Relaxed crystal structures

Ba3TeO4Br2 (Amm2), relaxed in r2SCAN+rVV10:
{"group": "Amm2", "cell": {"a": 5.886, "b": 5.886, "c": 13.583}, "sites": [["Ba", "2a", 0, 0, 0], ["Ba", "2a", 0, 0, 0.2971], ["Ba", "2b", 0.5, 0, 0.5069], ["Te", "2b", 0.5, 0, 0.8384], ["Br", "2a", 0, 0, 0.6344], ["Br", "2b", 0.5, 0, 0.1438], ["O", "8f", 0.2774, 0.2233, 0.8913]]}

Ba4OBr6 (P63mc), relaxed in r2SCAN+rVV10:
{"group": "P6_3mc", "cell": {"a": 10.325, "c": 7.865}, "sites": [["Ba", "2b", "1/3", "2/3", 0.428], ["Ba", "6c", 0.1989, 0.8011, 0.0101], ["O", "2b", "1/3", "2/3", 0.1091], ["Br", "6c", 0.1413, 0.8587, 0.405], ["Br", "6c", 0.4703, 0.5297, 0.7174]]}

BaBr2 (P4/n), relaxed in r2SCAN+rVV10:
{"group": "P4/n", "origin": 2, "cell": {"a": 12.111, "c": 7.303}, "sites": [["Ba", "8g", 0.1002, 0.5891, 0.2502], ["Ba", "2c", 0.25, 0.25, 0.8719], ["Br", "8g", 0.1618, 0.4647, 0.6393], ["Br", "8g", 0.3365, 0.4603, 0.1179], ["Br", "2a", 0.25, 0.75, 0], ["Br", "2b", 0.25, 0.75, 0.5]]}

Ba6(Te2O6)(TeO3)2Br4 (C2/m), relaxed in r2SCAN+rVV10:
{"group": "C2/m", "cell": {"a": 17.391, "b": 5.925, "c": 11.401, "beta": 104.36}, "sites": [["Ba", "4i", 0.2552, 0, 0.2023], ["Ba", "4i", 0.0131, 0, 0.192], ["Ba", "4i", 0.1614, 0.5, 0.397], ["Te", "4i", 0.0991, 0.5, 0.0544], ["Te", "4i", 0.3728, 0.5, 0.4205], ["Br", "4i", 0.316, 0.5, 0.1008], ["Br", "4i", 0.9615, 0.5, 0.3047], ["O", "8j", 0.1301, 0.2759, 0.1777], ["O", "4i", 0.394, 0.5, 0.589], ["O", "8j", 0.2986, 0.2651, 0.3949], ["O", "4g", 0, 0.2946, 0]]}

BaBr2 (Pbca), relaxed in r2SCAN+rVV10:
{"group": "Pbca", "cell": {"a": 14.801, "b": 8.13, "c": 7.414}, "sites": [["Ba", "8c", 0.1122, 0.4556, 0.2674], ["Br", "8c", 0.1892, 0.0911, 0.1891], ["Br", "8c", 0.9676, 0.2655, 0.0027]]}

BaBr2 (P-62m), relaxed in r2SCAN+rVV10:
{"group": "P-62m", "cell": {"a": 8.478, "c": 4.829}, "sites": [["Ba", "1b", 0, 0, 0.5], ["Ba", "2c", "1/3", "2/3", 0], ["Br", "3f", 0.2562, 0, 0], ["Br", "3g", 0.5906, 0, 0.5]]}

BaBr2 (Amm2), relaxed in r2SCAN+rVV10:
{"group": "Amm2", "cell": {"a": 4.864, "b": 34.659, "c": 8.354}, "sites": [["Ba", "2b", 0.5, 0, 0], ["Ba", "4d", 0, 0.0708, 0.4977], ["Ba", "4d", 0, 0.1428, -0.0052], ["Ba", "4e", 0.5, 0.2135, 0.4915], ["Br", "2a", 0, 0, 0.2554], ["Br", "2b", 0.5, 0, 0.5911], ["Br", "4d", 0, 0.055, 0.873], ["Br", "4e", 0.5, 0.0861, 0.2138], ["Br", "4d", 0, 0.1591, 0.3857], ["Br", "4e", 0.5, 0.1287, 0.7091], ["Br", "4d", 0, 0.2265, 0.772], ["Br", "4e", 0.5, 0.198, 0.0992]]}

BaBr2 (P-6), relaxed in r2SCAN+rVV10:
{"group": "P-6", "cell": {"a": 14.665, "c": 4.848}, "sites": [["Ba", "1b", 0, 0, 0.5], ["Ba", "1c", "1/3", "2/3", 0], ["Ba", "1e", "2/3", "1/3", 0], ["Ba", "3k", 0.3238, -0.003, 0.5], ["Ba", "3j", 0.3408, 0.3404, 0], ["Br", "3j", 0.1997, 0.0638, 0], ["Br", "3k", 0.1748, 0.2407, 0.5], ["Br", "3j", 0.5776, 0.7487, 0], ["Br", "3k", 0.4653, 0.8657, 0.5], ["Br", "3j", 0.9111, 0.4066, 0], ["Br", "3k", 0.8053, 0.5328, 0.5]]}

Ba8(BrO3)Br15 (Pm), relaxed in r2SCAN+rVV10:
{"group": "Pm", "cell": {"a": 8.337, "b": 10.127, "c": 9.921, "beta": 91.94}, "sites": [["Ba", "1a", 0.2335, 0, 0.0732], ["Ba", "1b", 0.245, 0.5, 0.115], ["Ba", "1a", 0.7674, 0, 0.3603], ["Ba", "1b", 0.7763, 0.5, 0.3866], ["Ba", "2c", 0.2874, 0.238, 0.5944], ["Ba", "2c", 0.7428, 0.2737, 0.8856], ["Br", "1a", 0.1694, 0, 0.3884], ["Br", "1b", 0.1678, 0.5, 0.4342], ["Br", "1a", 0.644, 0, 0.0492], ["Br", "1b", 0.6341, 0.5, 0.0828], ["Br", "2c", 0.3568, 0.2605, 0.9181], ["Br", "2c", 0.8891, 0.2385, 0.57], ["Br", "1a", -0.0017, 0, 0.7699], ["Br", "1b", 0.0141, 0.5, 0.8387], ["Br", "1a", 0.5698, 0, 0.6614], ["Br", "1b", 0.5559, 0.5, 0.6653], ["Br", "2c", 0.5038, 0.2523, 0.3272], ["Br", "2c", 0.9727, 0.2615, 0.1754], ["O", "2c", 0.005, 0.125, 0.8787], ["O", "1a", 0.1841, 0, 0.7127]]}

Ba4(O2)Br6 (P63mc), relaxed in r2SCAN+rVV10:
{"group": "P6_3mc", "cell": {"a": 10.429, "c": 7.98}, "sites": [["Ba", "2b", "1/3", "2/3", 0.465], ["Ba", "6c", 0.1953, 0.8047, 0.0198], ["O", "2b", "1/3", "2/3", 0.1593], ["O", "2b", "1/3", "2/3", 0.9756], ["Br", "6c", 0.1415, 0.8585, 0.4151], ["Br", "6c", 0.4766, 0.5234, 0.719]]}

Ba8(BrO3)(O2)2Br11 (Cm), relaxed in r2SCAN+rVV10:
{"group": "Cm", "cell": {"a": 18.143, "b": 10.477, "c": 8.114, "beta": 90.02}, "sites": [["Ba", "2a", 0.3333, 0, 0.465], ["Ba", "2a", 0.6508, 0, 0.9744], ["Ba", "2a", 0.1785, 0, 0.0293], ["Ba", "4b", 0.8876, 0.2941, 0.023], ["Ba", "2a", 0.7908, 0, 0.5272], ["Ba", "4b", 0.0861, 0.2932, 0.535], ["O", "2a", 0.3188, 0, 0.1668], ["O", "2a", 0.3174, 0, 0.9862], ["O", "2a", 0.6571, 0, 0.672], ["O", "2a", 0.654, 0, 0.4909], ["Br", "4b", 0.9151, 0.2149, 0.4205], ["Br", "2a", 0.8467, 0, 0.9113], ["Br", "4b", 0.0569, 0.2178, 0.9142], ["Br", "2a", 0.4647, 0, 0.731], ["Br", "4b", 0.7482, 0.2978, 0.7099], ["Br", "2a", 0.5081, 0, 0.2312], ["Br", "4b", 0.2308, 0.2927, 0.219], ["Br", "2a", 0.0414, 0, 0.3513], ["O", "4b", 0.0934, 0.1216, 0.2861], ["O", "2a", 0.0543, 0, 0.5529]]}

Ba4(O2)Br6 (Cmc21), relaxed in r2SCAN+rVV10:
{"group": "Cmc2_1", "cell": {"a": 11.045, "b": 18.026, "c": 7.758}, "sites": [["Ba", "4a", 0, 0.3466, 0.432], ["Ba", "4a", 0, 0.201, -0.0104], ["Ba", "8b", 0.2266, 0.4026, -0.0135], ["O", "8b", 0.0663, 0.3255, 0.1206], ["Br", "4a", 0, 0.1476, 0.3906], ["Br", "8b", 0.2931, 0.4281, 0.3979], ["Br", "4a", 0, 0.4775, 0.7363], ["Br", "8b", 0.1913, 0.2697, 0.7025]]}

Ba4(O2)Br6 (P42/nmc), relaxed in r2SCAN+rVV10:
{"group": "P4_2/nmc", "origin": 1, "cell": {"a": 10.317, "c": 7.561}, "sites": [["Ba", "8g", 0, 0.2431, 0.1635], ["O", "4c", 0, 0, 0.0981], ["Br", "8f", 0.2937, 0.2937, 0], ["Br", "4d", 0, 0.5, 0.9039]]}
